Relaxed structures: Nb8Ni3Pt

In Nb8Ni3Pt, every Pt atom was replaced by Cu, Ru, Pd or Au. Each began in the structure of Nb8Ni3Pt, and the atoms and the lattice relaxed within its symmetry.

Nb8Ni3Pt (C2/m), relaxed in HISS+SOC:
{"group": "C2/m", "cell": {"a": 8.335, "b": 7.163, "c": 6.597, "beta": 108.35}, "sites": [["Nb", "4i", 0.1691, 0.5, 0.684], ["Nb", "4i", 0.1727, 0, 0.6863], ["Nb", "8j", 0.0791, 0.2421, 0.3151], ["Ni", "2a", 0, 0, 0], ["Ni", "4e", 0.25, 0.25, 0], ["Pt", "2b", 0, 0.5, 0]]}

Nb8CuNi3 (C2/m), relaxed in PBEsol:
{"group": "C2/m", "cell": {"a": 8.337, "b": 6.987, "c": 6.582, "beta": 108.45}, "sites": [["Cu", "2b", 0, 0.5, 0], ["Nb", "4i", 0.1724, 0.5, 0.6896], ["Nb", "4i", 0.1729, 0, 0.6911], ["Nb", "8j", 0.0783, 0.2466, 0.3137], ["Ni", "2a", 0, 0, 0], ["Ni", "4e", 0.25, 0.25, 0]]}

Nb8CuNi3 (C2/m), relaxed in HSE06:
{"group": "C2/m", "cell": {"a": 8.393, "b": 6.992, "c": 6.628, "beta": 108.44}, "sites": [["Cu", "2b", 0, 0.5, 0], ["Nb", "4i", 0.1719, 0.5, 0.6868], ["Nb", "4i", 0.172, 0, 0.6885], ["Nb", "8j", 0.0792, 0.2464, 0.3171], ["Ni", "2a", 0, 0, 0], ["Ni", "4e", 0.25, 0.25, 0]]}

Nb8CuNi3 (C2/m), relaxed in HISS+SOC:
{"group": "C2/m", "cell": {"a": 8.378, "b": 7.008, "c": 6.604, "beta": 108.47}, "sites": [["Cu", "2b", 0, 0.5, 0], ["Nb", "4i", 0.1719, 0.5, 0.6867], ["Nb", "4i", 0.172, 0, 0.6886], ["Nb", "8j", 0.0792, 0.2464, 0.3172], ["Ni", "2a", 0, 0, 0], ["Ni", "4e", 0.25, 0.25, 0]]}

Nb8Ni3Ru (C2/m), relaxed in r2SCAN:
{"group": "C2/m", "cell": {"a": 8.471, "b": 7.277, "c": 6.496, "beta": 109.23}, "sites": [["Nb", "4i", 0.1698, 0, 0.6908], ["Nb", "4i", 0.1756, 0.5, 0.6946], ["Nb", "8j", 0.0771, 0.251, 0.3066], ["Ni", "2a", 0, 0, 0], ["Ni", "4e", 0.25, 0.25, 0], ["Ru", "2b", 0, 0.5, 0]]}

Nb8Ni3Ru (C2/m), relaxed in PBEsol:
{"group": "C2/m", "cell": {"a": 8.423, "b": 7.174, "c": 6.479, "beta": 109.15}, "sites": [["Nb", "4i", 0.1699, 0, 0.6899], ["Nb", "4i", 0.1748, 0.5, 0.6931], ["Nb", "8j", 0.0774, 0.2507, 0.3077], ["Ni", "2a", 0, 0, 0], ["Ni", "4e", 0.25, 0.25, 0], ["Ru", "2b", 0, 0.5, 0]]}

Nb8Ni3Ru (C2/m), relaxed in HSE06:
{"group": "C2/m", "cell": {"a": 8.375, "b": 7.349, "c": 6.437, "beta": 109.25}, "sites": [["Nb", "4i", 0.1689, 0, 0.6899], ["Nb", "4i", 0.1763, 0.5, 0.6949], ["Nb", "8j", 0.0771, 0.2526, 0.3065], ["Ni", "2a", 0, 0, 0], ["Ni", "4e", 0.25, 0.25, 0], ["Ru", "2b", 0, 0.5, 0]]}

Nb8Ni3Ru (C2/m), relaxed in HISS+SOC (doubtful: it relaxed to a cell whose proportions differ from the given one's by over 8%):
{"group": "C2/m", "cell": {"a": 8.153, "b": 7.645, "c": 6.33, "beta": 109.01}, "sites": [["Nb", "4i", 0.1721, 0, 0.6936], ["Nb", "4i", 0.1749, 0.5, 0.6983], ["Nb", "8j", 0.0768, 0.2488, 0.3059], ["Ni", "2a", 0, 0, 0], ["Ni", "4e", 0.25, 0.25, 0], ["Ru", "2b", 0, 0.5, 0]]}

Nb8Ni3Pd (C2/m), relaxed in PBEsol:
{"group": "C2/m", "cell": {"a": 8.38, "b": 7.058, "c": 6.596, "beta": 108.46}, "sites": [["Nb", "4i", 0.1705, 0.5, 0.6857], ["Nb", "4i", 0.1728, 0, 0.6891], ["Nb", "8j", 0.079, 0.2423, 0.3154], ["Ni", "2a", 0, 0, 0], ["Ni", "4e", 0.25, 0.25, 0], ["Pd", "2b", 0, 0.5, 0]]}

Nb8Ni3Pd (C2/m), relaxed in HSE06:
{"group": "C2/m", "cell": {"a": 8.399, "b": 7.107, "c": 6.612, "beta": 108.46}, "sites": [["Nb", "4i", 0.17, 0.5, 0.6835], ["Nb", "4i", 0.1721, 0, 0.6871], ["Nb", "8j", 0.0794, 0.2421, 0.3167], ["Ni", "2a", 0, 0, 0], ["Ni", "4e", 0.25, 0.25, 0], ["Pd", "2b", 0, 0.5, 0]]}

Nb8Ni3Pd (C2/m), relaxed in HISS+SOC:
{"group": "C2/m", "cell": {"a": 8.38, "b": 7.134, "c": 6.584, "beta": 108.49}, "sites": [["Nb", "4i", 0.1697, 0.5, 0.6831], ["Nb", "4i", 0.1722, 0, 0.687], ["Nb", "8j", 0.0794, 0.2419, 0.3165], ["Ni", "2a", 0, 0, 0], ["Ni", "4e", 0.25, 0.25, 0], ["Pd", "2b", 0, 0.5, 0]]}

Nb8Ni3Au (C2/m), relaxed in PBEsol:
{"group": "C2/m", "cell": {"a": 8.388, "b": 7.033, "c": 6.684, "beta": 108.24}, "sites": [["Au", "2b", 0, 0.5, 0], ["Nb", "4i", 0.1701, 0.5, 0.6834], ["Nb", "4i", 0.1723, 0, 0.6877], ["Nb", "8j", 0.08, 0.2395, 0.3195], ["Ni", "2a", 0, 0, 0], ["Ni", "4e", 0.25, 0.25, 0]]}

Nb8Ni3Au (C2/m), relaxed in HSE06:
{"group": "C2/m", "cell": {"a": 8.424, "b": 7.058, "c": 6.715, "beta": 108.19}, "sites": [["Au", "2b", 0, 0.5, 0], ["Nb", "4i", 0.1696, 0.5, 0.6811], ["Nb", "4i", 0.1715, 0, 0.6849], ["Nb", "8j", 0.0805, 0.2401, 0.3214], ["Ni", "2a", 0, 0, 0], ["Ni", "4e", 0.25, 0.25, 0]]}

Nb8Ni3Au (C2/m), relaxed in HISS+SOC:
{"group": "C2/m", "cell": {"a": 8.388, "b": 7.074, "c": 6.695, "beta": 108.17}, "sites": [["Au", "2b", 0, 0.5, 0], ["Nb", "4i", 0.1692, 0.5, 0.681], ["Nb", "4i", 0.1717, 0, 0.6848], ["Nb", "8j", 0.0804, 0.2403, 0.3207], ["Ni", "2a", 0, 0, 0], ["Ni", "4e", 0.25, 0.25, 0]]}
